Relaxed surfaces of ZnCaPb2Te2O12 (P-3)

Miller indices refer to the conventional cell with roughly a = 5.4 Å, c = 9.3 Å. A slab's termination, or an adsorbate's site, needn't be the most stable one. Unless it was free, the lattice is the bulk crystal's, which may come from another functional.

A (0001) slab (4 Ca, 48 O, 8 Pb, 8 Te and 4 Zn atoms), relaxed in r2SCAN+rVV10:
72
Lattice="5.3701 0 0 0 9.3013 0 0 0 33.4956" pbc="T T F"
O 1.917 0.081 8.535
O 4.278 1.529 8.489
O 1.827 2.789 8.464
Zn 0.017 9.277 8.503
O 4.64 4.861 8.552
O 1.556 6.35 8.572
O 4.513 7.594 8.583
Pb 0.021 3.162 9.514
Te 2.662 1.551 9.618
Te 0.024 6.189 9.677
Pb 2.672 7.681 9.726
O 3.464 0.145 10.692
O 1.048 1.561 10.685
O 3.553 2.873 10.682
O 0.781 4.797 10.78
O 3.816 6.239 10.808
O 0.776 7.621 10.784
Ca 2.704 4.595 12.104
Ca 5.359 0.047 12.178
O 1.795 6.432 13.449
O 4.438 1.801 13.475
O 1.585 2.946 13.465
O 4.685 4.539 13.46
O 4.283 7.642 13.463
O 2.01 9.203 13.466
Te 5.367 3.103 14.525
Te 2.689 7.75 14.516
Pb 2.679 1.551 14.734
Pb 0.008 6.202 14.666
O 0.723 1.671 15.648
O 3.766 3.186 15.648
O 0.873 4.456 15.631
O 3.434 6.326 15.629
O 1.081 7.819 15.63
O 3.551 9.099 15.647
Zn 2.69 4.672 16.739
Zn 5.365 9.28 16.757
O 4.289 1.464 17.847
O 1.962 2.98 17.848
O 4.504 4.853 17.849
O 1.812 0.194 17.864
O 1.604 6.132 17.865
O 4.621 7.626 17.867
Pb 0.006 3.1 18.762
Pb 2.677 7.75 18.829
Te 2.688 1.548 18.971
Te 5.366 6.202 18.979
O 3.37 0.112 20.035
O 1.1 1.704 20.031
O 3.617 2.85 20.021
O 0.675 4.749 20.029
O 3.772 6.31 20.032
O 0.89 7.52 20.046
Ca 2.696 4.604 21.317
Ca 5.351 0.055 21.392
O 1.909 6.33 22.712
O 4.239 7.713 22.688
O 1.904 9.155 22.716
O 4.502 1.778 22.813
O 1.637 3.09 22.81
O 4.591 4.506 22.804
Pb 0.013 6.271 23.769
Te 2.661 7.763 23.818
Te 0.023 3.1 23.878
Pb 2.664 1.488 23.982
O 3.542 6.358 24.913
O 1.129 7.602 24.923
O 3.415 9.091 24.943
O 0.858 1.862 25.032
O 3.777 3.122 25.007
O 0.769 4.569 24.961
Zn 2.668 4.675 24.993

A (0001) slab (6 Ca, 72 O, 12 Pb, 12 Te and 6 Zn atoms), relaxed in r2SCAN+rVV10 with the first 38 atoms held:
108
Lattice="5.3701 0 0 0 9.3013 0 0 0 42.7334" pbc="T T F"
Zn 0 0 16.748
Zn 2.685 4.651 16.748
O 1.818 0.2 17.854
O 4.288 1.475 17.854
O 1.949 2.976 17.854
O 4.503 4.851 17.854
O 1.603 6.125 17.854
O 4.634 7.627 17.854
Pb 0 3.1 18.789
Pb 2.685 7.751 18.789
Te 2.685 1.55 18.976
Te 0 6.201 18.976
O 3.375 0.105 20.027
O 1.088 1.675 20.027
O 3.592 2.871 20.027
O 0.69 4.755 20.027
O 3.773 6.326 20.027
O 0.907 7.521 20.027
Ca 0 0 21.367
Ca 2.685 4.651 21.367
O 4.463 1.78 22.707
O 1.597 2.975 22.707
O 4.68 4.546 22.707
O 1.778 6.431 22.707
O 4.282 7.626 22.707
O 1.995 9.197 22.707
Te 0 3.1 23.757
Te 2.685 7.751 23.757
Pb 2.685 1.55 23.945
Pb 0 6.201 23.945
O 0.736 1.675 24.879
O 3.768 3.176 24.879
O 0.867 4.451 24.879
O 3.421 6.325 24.879
O 1.082 7.827 24.879
O 3.552 9.101 24.879
Zn 0 0 25.986
Zn 2.685 4.651 25.986
O 1.917 0.081 8.535
O 4.278 1.529 8.489
O 1.826 2.789 8.464
Zn 0.017 9.277 8.502
O 4.641 4.861 8.552
O 1.557 6.35 8.572
O 4.513 7.594 8.583
Pb 0.022 3.162 9.515
Te 2.662 1.551 9.618
Te 0.024 6.189 9.677
Pb 2.672 7.681 9.726
O 3.464 0.145 10.692
O 1.048 1.56 10.686
O 3.553 2.873 10.682
O 0.782 4.797 10.78
O 3.816 6.239 10.808
O 0.777 7.621 10.784
Ca 2.703 4.597 12.105
Ca 5.36 0.045 12.179
O 4.438 1.802 13.472
O 1.583 2.946 13.464
O 4.684 4.542 13.462
O 1.795 6.431 13.451
O 4.286 7.64 13.464
O 2.012 9.2 13.464
Te 5.365 3.104 14.524
Te 2.691 7.748 14.516
Pb 2.678 1.549 14.728
Pb 0.009 6.203 14.673
O 0.722 1.67 15.644
O 3.762 3.183 15.647
O 0.871 4.453 15.632
O 3.434 6.325 15.632
O 1.085 7.824 15.631
O 3.553 9.101 15.645
O 1.814 0.198 27.101
O 4.293 1.468 27.086
O 1.964 2.98 27.089
O 4.502 4.851 27.088
O 1.6 6.128 27.103
O 4.621 7.627 27.102
Pb 0.008 3.102 28.006
Pb 2.676 7.749 28.06
Te 2.69 1.546 28.21
Te 5.364 6.204 28.217
O 3.371 0.108 29.271
O 1.102 1.704 29.27
O 3.617 2.848 29.261
O 0.673 4.752 29.27
O 3.769 6.312 29.27
O 0.89 7.521 29.282
Ca 5.352 0.054 30.628
Ca 2.696 4.605 30.555
O 1.908 6.331 31.95
O 4.239 7.713 31.926
O 1.637 3.091 32.048
O 4.591 4.506 32.042
O 1.903 9.155 31.954
O 4.502 1.777 32.051
Pb 0.013 6.271 33.007
Te 0.023 3.1 33.115
Te 2.661 7.763 33.056
Pb 2.664 1.489 33.219
O 3.777 3.122 34.244
O 0.768 4.57 34.199
Zn 2.668 4.675 34.231
O 3.542 6.358 34.151
O 1.128 7.602 34.161
O 3.415 9.091 34.181
O 0.859 1.862 34.269
